Relaxed structures from a DFT study of an O vacancy near the interface of SiO2 on Si3N4

They can include metastable forms and reference structures, such as a clean host or a free molecule. Learned potentials proposed many of the starting structures, and made any amorphous part.

A periodic cell (H11N81O74Si97, charge +1, net moment 1 μB), relaxed in r2SCAN:
263
Lattice="11.3 0 0 0 11.3 0 0.0291 0.0511 25.4063" pbc="T T T"
O 6.277 10.151 0.125
Si 6.846 8.631 0.243
N 1.767 6.471 0.323
Si 3.19 9.745 0.295
O 10.484 10.601 0.34
O 8.918 5.96 0.408
N 10.697 7.873 0.425
Si 9.614 2.25 0.689
O 4.939 5.947 0.822
N 4.162 8.382 0.804
O 11.083 2.927 0.911
N 1.651 9.275 0.862
Si 1.149 1.997 1.075
Si 6.072 4.827 1.117
N 3.755 11.16 1.076
N 8.292 3.108 1.288
Si 3.451 3.83 1.333
Si 5.49 10.928 1.268
Si 9.984 6.637 1.414
N 6.247 1.056 1.607
O 2.539 2.54 1.705
N 5.057 3.53 1.749
N 9.244 0.877 1.85
N 6.607 7.974 1.828
Si 1.5 6.137 1.947
Si 10.597 11.131 1.903
N 11.177 5.511 1.983
Si 7.756 1.607 2.074
N 0.661 0.878 2.236
N 2.686 4.971 2.332
N 7.08 5.295 2.45
Si 5.009 8.428 2.364
Si 1.285 9.196 2.562
Si 5.5 2.166 2.724
Si 8.017 3.905 2.796
N 5.19 10.067 2.788
N 9.137 7.129 2.905
H 10.252 9.049 2.949
N 10.963 9.769 2.862
Si 3.74 11.026 2.87
Si 7.382 6.941 2.95
N 1.46 7.546 3.061
N 7.057 2.558 3.412
Si 10.966 4.617 3.436
H 3.62 6.882 3.461
N 2.37 10.183 3.497
N 4.289 1.267 3.624
N 0.863 3.431 3.745
N 9.481 3.847 3.72
N 4.39 7.495 3.684
Si 0.696 1.702 3.834
Si 2.366 4.249 3.847
H 9.701 1.839 4.066
N 10.453 1.288 4.448
Si 9.653 6.718 4.528
N 11.157 5.996 4.629
N 6.823 7.39 4.584
N 2.412 5.677 4.729
Si 1.335 6.925 4.71
N 1.945 1.142 4.91
N 3.418 3.525 4.993
Si 3.513 1.86 5.089
N 8.434 5.547 5.106
Si 5.238 7.21 5.145
Si 1.89 10.712 5.08
H 7.424 2.448 5.179
Si 9.031 4.012 5.437
N 0.325 10.393 5.659
Si 10.279 0.294 5.758
N 8.076 2.692 5.939
Si 7.785 6.834 5.915
N 9.271 7.763 5.853
Si 3.306 4.992 5.95
N 4.866 5.666 6.012
N 1.846 7.708 6.205
N 3.082 10.14 6.215
H 10.858 4.993 6.34
N 8.922 10.665 6.254
H 5.58 10.657 6.382
N 5.065 8.271 6.549
N 10.179 4.299 6.635
N 4.197 1.516 6.652
Si 3.355 8.523 6.78
Si 9.297 9.071 6.886
Si 4.309 11.114 6.929
N 10.737 0.846 7.291
N 2.278 5.186 7.367
Si 5.794 5.267 7.419
N 7.009 6.543 7.395
Si 0.36 10.632 7.36
Si 7.479 2.485 7.522
N 6.074 3.541 7.623
Si 1.825 6.805 7.731
N 7.704 9.155 7.744
Si 7.991 10.89 7.723
Si 6.338 8.126 7.829
N 6.812 0.863 7.896
Si 4.693 2.536 8.03
N 10.764 9.284 7.952
N 1.641 0.203 8.123
N 0.595 3.162 8.25
Si 10.26 3.8 8.223
N 3.165 7.701 8.322
Si 0.544 1.498 8.362
N 8.93 2.724 8.487
Si 1.966 4.066 8.604
N 4.239 10.828 8.67
N 3.272 3.076 8.811
N 4.895 5.532 8.84
N 0.593 6.958 8.955
Si 5.688 0.358 9.21
N 8.904 11.172 9.157
Si 0.238 8.609 9.301
Si 4.303 7.016 9.422
N 5.642 8.124 9.442
Si 2.619 10.957 9.393
Si 9.418 1.472 9.553
N 10.24 4.838 9.592
H 5.271 4.972 9.598
N 5.113 1.852 9.665
N 11.104 1.286 9.937
N 1.697 9.561 9.871
H 9.343 4.935 10.045
N 1.715 4.811 10.163
Si 0.26 5.733 10.195
Si 3.586 2.3 10.331
N 6.509 10.638 10.273
N 2.44 1.004 10.636
Si 8.098 11.168 10.65
Si 5.955 9.106 10.801
N 10.901 8.698 10.905
N 8.467 1.575 10.968
N 3.853 6.508 11.028
H 8.827 7.01 11.019
Si 0.711 0.917 11.301
Si 2.931 5.038 11.342
Si 1.161 9.245 11.459
N 3.713 3.49 11.613
N 11.201 6.268 11.836
Si 9.978 7.529 11.765
O 7.16 8.715 11.866
N 4.572 9.134 11.878
N 8.831 10.742 12.188
Si 3.782 7.658 12.302
N 0.942 10.739 12.253
Si 9.163 1.161 12.445
N 2.064 8.092 12.435
N 10.854 1.7 12.551
O 2.242 5.433 12.794
Si 1.173 6.661 12.929
O 5.566 4.75 13.01
Si 7.601 9.87 12.973
N 6.253 11 12.982
Si 4.66 3.404 13.058
O 5.688 2.204 13.226
Si 4.774 10.205 13.237
N 9.563 8.127 13.327
O 3.42 11.092 13.37
H 10.177 8.897 13.58
O 8.2 1.599 13.687
Si 1.858 10.831 13.651
N 4.591 7.078 13.783
Si 6.657 1.105 13.861
O 7.389 6.736 13.919
Si 5.929 5.987 13.987
Si 0.117 2.095 14.063
O 1.545 1.101 14.177
O 3.684 3.11 14.378
O 0.748 7.058 14.461
O 1.09 3.312 14.587
Si 8.388 7.879 14.558
N 7.637 9.429 14.656
O 1.374 9.749 14.738
N 4.91 9.593 14.851
Si 2.404 2.405 14.991
O 10.371 1.782 15.205
Si 4.423 8.02 15.227
O 6.438 0.57 15.395
O 6.062 5.266 15.439
Si 1.395 8.232 15.401
Si 6.344 10.221 15.596
O 2.914 7.877 15.732
O 9.046 7.615 16.003
O 2.535 1.607 16.374
O 5.358 7.482 16.435
Si 10.445 1.962 16.822
Si 6.052 6.079 16.842
O 0.67 8.296 16.832
O 9.848 5.458 17.141
O 11.221 3.298 17.235
O 6.206 9.994 17.201
O 0.131 0.79 17.331
O 8.924 1.878 17.264
Si 8.995 6.795 17.401
Si 1.725 0.721 17.549
Si 11.297 4.879 17.574
O 7.444 6.39 17.592
O 2.03 10.425 17.629
O 5.216 5.145 17.813
Si 1.151 9.144 18.149
O 4.619 2.785 18.384
O 6.933 0.735 18.568
Si 7.988 1.921 18.575
O 7.191 3.333 18.566
Si 5.904 10.815 18.579
O 4.441 0.191 18.742
O 9.575 7.549 18.715
Si 5.694 3.935 18.765
O 11.07 9.686 18.79
O 2.251 1.48 18.862
Si 3.835 1.626 19.189
O 0.154 5.083 19.153
O 1.97 8.197 19.184
Si 9.936 8.866 19.608
O 8.977 1.627 19.808
O 8.552 9.651 19.814
O 6.051 9.885 19.901
O 5.677 4.596 20.227
O 3.775 6.517 20.26
Si 2.438 7.402 20.54
O 3.935 2.127 20.713
O 1.777 3.796 20.729
Si 0.624 4.942 20.684
Si 7.341 9.86 20.886
Si 4.784 5.586 21.143
O 1.271 6.389 21.07
O 10.573 8.744 21.101
Si 8.901 1.016 21.312
O 7.599 0.045 21.534
Si 3.075 3.228 21.533
O 10.593 4.526 21.532
O 10.185 0.075 21.601
O 2.821 8.48 21.694
O 3.924 4.523 22.023
O 5.755 6.519 22.004
O 7.237 8.693 22.004
O 8.88 2.38 22.182
Si 10.803 9.987 22.159
O 1.082 10.3 22.372
Si 9.976 3.492 22.641
O 2.586 2.397 22.798
Si 6.788 7.383 22.889
Si 2.149 9.229 22.956
O 11.221 2.596 23.124
O 8.061 6.446 23.285
O 10.089 9.498 23.514
Si 1.377 2.879 23.723
O 1.424 4.567 23.756
O 1.238 8.161 23.774
O 9.283 4.276 23.87
O 3.649 6.534 23.997
O 3.195 9.836 24.047
N 6.089 7.778 24.4
Si 8.269 5.367 24.497
Si 2.512 5.484 24.571
H 9.493 1.768 24.748
O 1.543 1.822 24.939
O 6.848 4.781 25.051
Si 4.667 7.171 25.134
Si 9.935 9.285 25.103
O 3.336 4.226 25.186
Si 1.05 7.995 25.367
O 8.418 8.896 25.361

A periodic cell (H11N81O74Si97, charge +1, net moment 1 μB), relaxed in r2SCAN:
263
Lattice="11.3 0 0 0 11.3 0 0.0291 0.0511 25.4063" pbc="T T T"
O 6.311 10.13 0.132
Si 6.881 8.613 0.238
N 1.81 6.465 0.334
Si 3.217 9.714 0.29
O 10.517 10.578 0.306
O 9.009 5.879 0.367
N 10.724 7.858 0.431
Si 9.653 2.236 0.662
O 5.002 5.923 0.791
N 4.196 8.356 0.815
O 11.087 2.951 0.95
N 1.678 9.258 0.865
Si 1.158 2.015 1.053
Si 6.125 4.791 1.058
N 3.776 11.132 1.076
N 8.306 3.068 1.24
Si 3.486 3.822 1.313
Si 5.506 10.898 1.265
Si 10.027 6.6 1.393
N 6.26 1.029 1.593
O 2.56 2.535 1.672
N 5.097 3.505 1.714
N 9.276 0.855 1.83
N 6.645 7.96 1.839
Si 10.638 11.108 1.861
Si 7.774 1.571 2.033
N 11.229 5.51 1.993
Si 1.555 6.132 1.953
N 0.674 0.883 2.219
N 2.738 4.959 2.333
N 7.124 5.261 2.413
Si 5.04 8.408 2.37
Si 1.318 9.185 2.563
Si 5.525 2.147 2.709
Si 8.046 3.863 2.739
N 10.991 9.762 2.85
N 5.213 10.047 2.795
Si 7.414 6.898 2.926
N 9.164 7.066 2.919
H 10.28 9.041 2.915
Si 3.763 11.012 2.874
N 1.503 7.539 3.068
N 7.097 2.529 3.381
Si 10.999 4.623 3.434
H 3.694 6.832 3.467
N 2.39 10.179 3.504
N 4.314 1.26 3.627
N 0.888 3.433 3.747
N 9.486 3.876 3.694
N 4.448 7.464 3.696
H 9.696 1.534 3.85
Si 0.712 1.7 3.827
Si 2.403 4.241 3.845
N 10.463 1.321 4.466
N 11.197 5.996 4.646
Si 9.709 6.741 4.551
N 6.882 7.232 4.602
N 2.451 5.668 4.73
Si 1.385 6.924 4.715
N 1.958 1.141 4.905
N 3.445 3.515 4.993
Si 3.532 1.852 5.104
Si 1.903 10.709 5.09
H 7.401 2.393 5.185
Si 5.268 7.156 5.172
N 8.56 5.517 5.278
Si 9.055 3.89 5.39
N 0.338 10.393 5.667
Si 10.291 0.298 5.767
N 8.046 2.656 5.943
N 9.287 7.787 5.862
Si 3.322 4.973 5.966
N 4.886 5.641 6.043
Si 7.833 6.836 5.992
N 1.879 7.706 6.202
N 3.094 10.143 6.228
H 10.931 4.897 6.262
N 8.923 10.683 6.271
H 5.567 10.668 6.429
N 5.103 8.259 6.54
N 10.221 4.24 6.588
N 4.184 1.532 6.686
Si 3.384 8.523 6.783
Si 9.316 9.1 6.911
Si 4.295 11.131 6.975
N 10.754 0.865 7.283
N 2.285 5.176 7.368
N 7.022 6.543 7.439
Si 0.379 10.647 7.369
Si 7.457 2.475 7.547
Si 5.802 5.258 7.465
N 6.066 3.533 7.657
Si 1.846 6.808 7.736
N 7.717 9.158 7.756
Si 7.989 10.9 7.76
N 6.8 0.867 7.926
Si 6.348 8.135 7.875
N 10.773 9.303 7.951
N 1.645 0.225 8.139
Si 4.665 2.545 8.098
N 0.567 3.189 8.231
Si 10.237 3.817 8.245
N 3.196 7.692 8.315
Si 0.536 1.506 8.388
N 8.927 2.733 8.48
Si 1.96 4.083 8.633
N 4.224 10.843 8.702
N 3.25 3.085 8.886
N 4.906 5.535 8.873
N 0.599 6.97 8.931
N 8.899 11.187 9.189
Si 5.665 0.373 9.255
Si 0.249 8.623 9.303
Si 2.6 10.976 9.439
N 10.201 4.911 9.549
Si 4.307 7.017 9.459
N 5.639 8.141 9.476
Si 9.41 1.491 9.584
H 5.267 4.975 9.639
N 5.089 1.864 9.72
N 1.699 9.557 9.864
N 11.1 1.32 9.95
H 9.342 4.908 10.082
N 1.687 4.831 10.163
Si 0.243 5.769 10.198
N 6.494 10.651 10.293
Si 3.556 2.301 10.438
N 2.408 0.999 10.667
Si 8.072 11.206 10.689
N 10.895 8.707 10.882
Si 5.908 9.138 10.854
N 8.441 1.616 10.967
N 3.846 6.496 11.042
H 8.791 7.062 11.015
Si 0.643 0.898 11.374
Si 2.904 5.025 11.366
Si 1.163 9.239 11.467
N 3.61 3.468 11.74
N 11.159 6.279 11.827
Si 9.956 7.562 11.758
O 7.102 8.778 11.929
N 4.514 9.158 11.908
Si 3.766 7.649 12.327
N 0.927 10.706 12.266
N 8.734 10.816 12.25
N 2.036 8.046 12.398
Si 9.071 1.242 12.499
N 10.793 1.658 12.577
O 2.2 5.434 12.783
Si 1.139 6.651 12.937
O 5.499 4.726 12.995
Si 7.479 9.976 13.019
N 6.119 11.094 13.023
Si 4.406 3.533 13.337
N 9.592 8.166 13.313
Si 4.666 10.24 13.3
O 3.321 11.114 13.424
H 10.189 8.955 13.55
O 7.979 1.748 13.621
O 5.299 2.24 13.681
Si 1.765 10.806 13.747
N 4.631 7.069 13.775
Si 5.968 5.956 13.944
O 7.42 6.754 13.902
Si 6.477 1.19 13.961
Si 0.097 1.912 14.14
O 0.858 3.307 14.429
O 1.194 0.783 14.492
O 0.836 6.95 14.513
Si 8.396 7.939 14.523
O 3.4 3.744 14.645
O 1.503 9.527 14.677
N 7.587 9.461 14.659
N 4.877 9.573 14.898
O 10.175 1.7 15.153
Si 4.524 7.952 15.262
O 6.169 5.159 15.352
Si 1.524 8.109 15.448
O 6.42 0.555 15.47
Si 2.034 3.477 15.579
Si 6.31 10.219 15.646
O 3.04 7.706 15.839
O 9.126 7.763 15.949
O 5.643 7.415 16.34
O 2.227 2.054 16.41
Si 6.35 5.982 16.733
Si 10.184 1.887 16.75
O 10.599 5.849 16.81
O 0.795 8.318 16.861
O 10.562 3.388 17.136
O 8.687 1.556 17.179
Si 0.298 4.625 17.22
Si 9.347 6.784 17.219
O 7.866 6.083 17.31
O 6.174 9.991 17.255
O 11.31 0.962 17.436
Si 1.621 0.96 17.499
O 1.949 10.64 17.508
O 5.487 5.169 17.79
Si 1.212 9.299 18.099
O 4.66 2.812 18.388
Si 7.953 1.803 18.581
O 7.266 3.268 18.619
O 9.69 7.502 18.649
Si 5.831 10.777 18.64
O 4.374 0.167 18.771
O 6.818 0.717 18.778
Si 5.788 3.923 18.76
O 0.621 4.841 18.793
O 11.092 9.719 18.76
O 2.256 1.566 18.862
Si 3.842 1.648 19.176
O 2.109 8.415 19.155
Si 9.984 8.834 19.545
O 9.06 1.514 19.715
O 8.561 9.56 19.772
O 6.029 9.825 19.945
O 5.723 4.607 20.215
O 3.824 6.54 20.195
Si 0.745 4.885 20.404
Si 2.48 7.443 20.419
O 3.999 2.119 20.716
O 1.877 3.783 20.741
O 1.266 6.397 20.761
Si 7.374 9.834 20.856
Si 4.824 5.616 21.097
O 10.609 8.723 21.054
Si 8.972 0.981 21.241
O 10.662 4.488 21.225
Si 3.171 3.237 21.537
O 7.672 11.316 21.496
O 10.246 0.053 21.599
O 2.83 8.394 21.699
O 3.987 4.561 22.012
O 5.782 6.551 21.98
O 7.284 8.711 22.024
O 8.955 2.389 22.051
Si 10.839 9.946 22.123
Si 10.052 3.532 22.427
O 1.117 10.251 22.37
O 2.685 2.444 22.837
Si 6.818 7.399 22.87
Si 2.175 9.171 22.942
O 11.292 2.66 22.973
O 8.1 6.481 23.273
O 10.12 9.449 23.485
Si 1.406 2.918 23.666
O 9.358 4.325 23.675
O 1.443 4.602 23.749
O 1.254 8.121 23.779
O 3.679 6.543 23.995
O 3.222 9.778 24.045
Si 8.346 5.349 24.416
N 6.123 7.771 24.398
Si 2.544 5.491 24.559
H 9.586 1.775 24.706
O 1.485 1.862 24.902
O 6.928 4.758 25.004
Si 4.707 7.16 25.123
Si 9.967 9.256 25.071
O 3.366 4.232 25.174
Si 1.078 7.976 25.371
O 8.455 8.875 25.375

A periodic cell (H11N81O74Si97, charge +2), relaxed in r2SCAN:
263
Lattice="11.3 0 0 0 11.3 0 0.0291 0.0511 25.4063" pbc="T T T"
O 6.272 10.149 0.12
Si 6.844 8.632 0.242
N 1.76 6.47 0.314
Si 3.192 9.747 0.298
O 10.48 10.606 0.342
O 8.924 5.96 0.409
N 10.696 7.875 0.42
Si 9.616 2.252 0.696
O 4.934 5.936 0.804
N 4.161 8.378 0.798
O 11.086 2.931 0.905
N 1.65 9.277 0.857
Si 1.149 1.999 1.083
Si 6.072 4.823 1.112
N 3.755 11.161 1.076
N 8.291 3.112 1.283
Si 3.449 3.831 1.33
Si 5.491 10.928 1.268
Si 9.985 6.641 1.419
N 6.247 1.057 1.603
O 2.542 2.539 1.706
N 5.056 3.527 1.737
N 9.244 0.882 1.849
N 6.604 7.971 1.822
Si 1.5 6.139 1.944
Si 10.595 11.135 1.908
N 11.177 5.513 1.981
Si 7.754 1.61 2.072
N 0.659 0.88 2.239
N 2.686 4.974 2.326
N 7.078 5.297 2.443
Si 5.008 8.427 2.363
Si 1.285 9.198 2.561
Si 5.498 2.166 2.721
Si 8.016 3.907 2.793
N 5.189 10.066 2.785
N 9.135 7.131 2.904
N 10.963 9.769 2.861
Si 3.741 11.027 2.871
Si 7.379 6.941 2.95
H 10.251 9.051 2.957
N 1.46 7.547 3.055
N 7.054 2.561 3.406
Si 10.964 4.62 3.436
H 3.617 6.882 3.46
N 2.37 10.185 3.496
N 4.29 1.268 3.624
N 0.862 3.434 3.741
N 9.478 3.85 3.717
N 4.387 7.494 3.681
Si 0.694 1.706 3.838
Si 2.365 4.251 3.844
H 9.7 1.849 4.068
N 10.449 1.291 4.446
Si 9.65 6.721 4.53
N 11.155 6 4.627
N 6.82 7.391 4.582
N 2.41 5.679 4.725
Si 1.333 6.927 4.706
N 1.944 1.145 4.91
N 3.419 3.527 4.988
Si 3.512 1.863 5.088
N 8.429 5.549 5.104
Si 5.235 7.212 5.144
Si 1.887 10.715 5.08
H 7.416 2.45 5.177
Si 9.025 4.013 5.433
N 0.321 10.398 5.658
Si 10.273 0.297 5.756
N 8.068 2.694 5.936
Si 3.304 4.994 5.946
Si 7.78 6.835 5.915
N 9.265 7.764 5.854
N 4.862 5.67 6.013
N 1.844 7.71 6.202
N 3.077 10.144 6.217
H 10.858 4.989 6.332
N 8.917 10.668 6.254
H 5.577 10.66 6.385
N 5.061 8.274 6.549
N 10.177 4.298 6.627
N 4.193 1.52 6.653
Si 3.351 8.527 6.778
Si 9.291 9.074 6.884
Si 4.305 11.118 6.929
N 10.731 0.849 7.291
N 2.276 5.188 7.364
Si 5.788 5.271 7.42
N 7.004 6.546 7.396
Si 0.356 10.636 7.358
Si 7.471 2.489 7.519
N 6.068 3.545 7.626
Si 1.823 6.807 7.725
N 7.699 9.159 7.748
Si 7.985 10.893 7.721
Si 6.333 8.13 7.828
N 6.807 0.866 7.899
N 10.76 9.289 7.95
Si 4.688 2.54 8.03
N 1.635 0.207 8.127
N 0.589 3.166 8.249
Si 10.254 3.803 8.216
N 3.159 7.705 8.321
Si 0.538 1.503 8.357
N 8.923 2.729 8.484
Si 1.961 4.068 8.6
N 4.235 10.832 8.673
N 3.267 3.078 8.814
N 4.89 5.536 8.845
N 0.59 6.96 8.952
Si 5.683 0.363 9.212
N 8.899 11.177 9.158
Si 0.233 8.61 9.293
Si 4.296 7.021 9.42
N 5.636 8.129 9.446
Si 2.616 10.958 9.391
Si 9.411 1.479 9.547
N 10.233 4.84 9.586
H 5.274 4.98 9.601
N 5.109 1.857 9.67
N 11.097 1.296 9.937
N 1.694 9.562 9.873
H 9.33 4.956 10.023
N 1.708 4.811 10.162
Si 0.252 5.733 10.186
Si 3.581 2.303 10.329
N 6.5 10.647 10.284
N 2.437 1.006 10.643
Si 8.092 11.175 10.647
Si 5.947 9.112 10.8
N 10.891 8.701 10.899
N 8.459 1.582 10.966
N 3.84 6.516 11.032
H 8.811 7.013 11.019
Si 0.71 0.924 11.29
Si 2.92 5.043 11.34
Si 1.147 9.25 11.453
N 3.705 3.495 11.618
N 11.191 6.269 11.829
Si 9.971 7.529 11.753
O 7.148 8.723 11.877
N 4.564 9.14 11.886
N 0.92 10.745 12.248
N 8.822 10.753 12.196
Si 3.767 7.666 12.302
Si 9.15 1.174 12.441
N 2.048 8.104 12.453
N 10.843 1.714 12.556
O 2.229 5.435 12.797
Si 1.157 6.662 12.923
O 5.555 4.751 13.037
Si 7.588 9.884 12.972
N 6.24 11.008 13.001
Si 4.644 3.408 13.061
Si 4.763 10.206 13.244
O 5.668 2.208 13.259
N 9.569 8.127 13.324
O 3.397 11.072 13.4
H 10.156 8.925 13.552
Si 1.829 10.821 13.644
O 8.191 1.613 13.692
N 4.579 7.087 13.793
Si 6.65 1.113 13.874
O 7.387 6.739 13.896
Si 5.92 6.004 13.986
Si 0.11 2.09 14.064
O 1.534 1.104 14.17
O 3.656 3.118 14.382
O 0.72 7.042 14.463
Si 8.381 7.88 14.53
O 1.058 3.292 14.678
N 7.642 9.429 14.662
O 1.3 9.766 14.747
N 4.911 9.598 14.865
Si 2.399 2.381 14.994
O 10.356 1.744 15.204
Si 4.391 8.034 15.227
O 6.45 0.572 15.413
Si 1.351 8.24 15.381
O 6.081 5.319 15.458
Si 6.348 10.223 15.598
O 2.874 7.91 15.703
O 9.027 7.569 15.993
O 2.544 1.569 16.371
O 5.255 7.49 16.486
Si 10.384 1.809 16.805
O 0.652 8.258 16.836
Si 5.982 6.107 16.863
O 9.673 5.448 17.24
O 6.23 9.983 17.208
O 0.154 0.75 17.329
O 8.873 1.732 17.259
O 11.055 3.228 17.325
Si 8.878 6.89 17.436
Si 1.757 0.675 17.543
O 2.042 10.381 17.623
O 7.346 6.49 17.659
O 5.193 5.1 17.799
Si 10.753 4.608 17.961
Si 1.154 9.107 18.146
O 4.646 2.733 18.393
O 7.215 3.316 18.523
O 6.874 0.719 18.644
Si 7.951 1.868 18.585
Si 5.88 10.767 18.594
O 4.411 0.137 18.744
O 9.563 7.561 18.729
Si 5.702 3.905 18.753
O 11.079 9.673 18.785
O 2.252 1.46 18.854
Si 3.841 1.586 19.195
O 0.229 5.113 19.185
O 1.968 8.159 19.184
Si 9.939 8.891 19.626
O 8.979 1.637 19.8
O 8.55 9.668 19.805
O 6.044 9.842 19.914
O 5.71 4.584 20.206
O 3.788 6.498 20.266
Si 2.472 7.408 20.553
O 3.942 2.09 20.716
O 1.812 3.792 20.736
Si 0.683 4.941 20.792
Si 7.34 9.854 20.895
Si 4.819 5.572 21.138
O 1.294 6.399 21.099
O 10.573 8.747 21.108
Si 8.905 1.011 21.313
O 7.598 0.048 21.522
O 10.596 4.509 21.507
O 10.191 0.073 21.584
Si 3.114 3.202 21.55
O 2.841 8.495 21.692
O 3.971 4.496 22.013
O 5.785 6.514 21.985
O 7.263 8.687 22.007
O 8.89 2.381 22.172
Si 10.813 9.993 22.172
O 1.093 10.303 22.359
Si 9.983 3.479 22.658
O 2.603 2.385 22.808
Si 6.803 7.379 22.896
Si 2.16 9.238 22.961
O 11.246 2.598 23.102
O 8.076 6.441 23.282
O 10.094 9.512 23.518
Si 1.395 2.881 23.732
O 1.439 4.576 23.708
O 1.242 8.166 23.766
O 9.298 4.284 23.865
O 3.651 6.53 23.984
O 3.203 9.845 24.046
N 6.089 7.775 24.393
Si 8.275 5.367 24.504
Si 2.51 5.489 24.566
H 9.5 1.776 24.749
O 1.543 1.824 24.942
O 6.852 4.78 25.042
Si 4.666 7.169 25.129
Si 9.932 9.29 25.111
O 3.308 4.215 25.18
O 8.414 8.893 25.344
Si 1.048 7.999 25.365
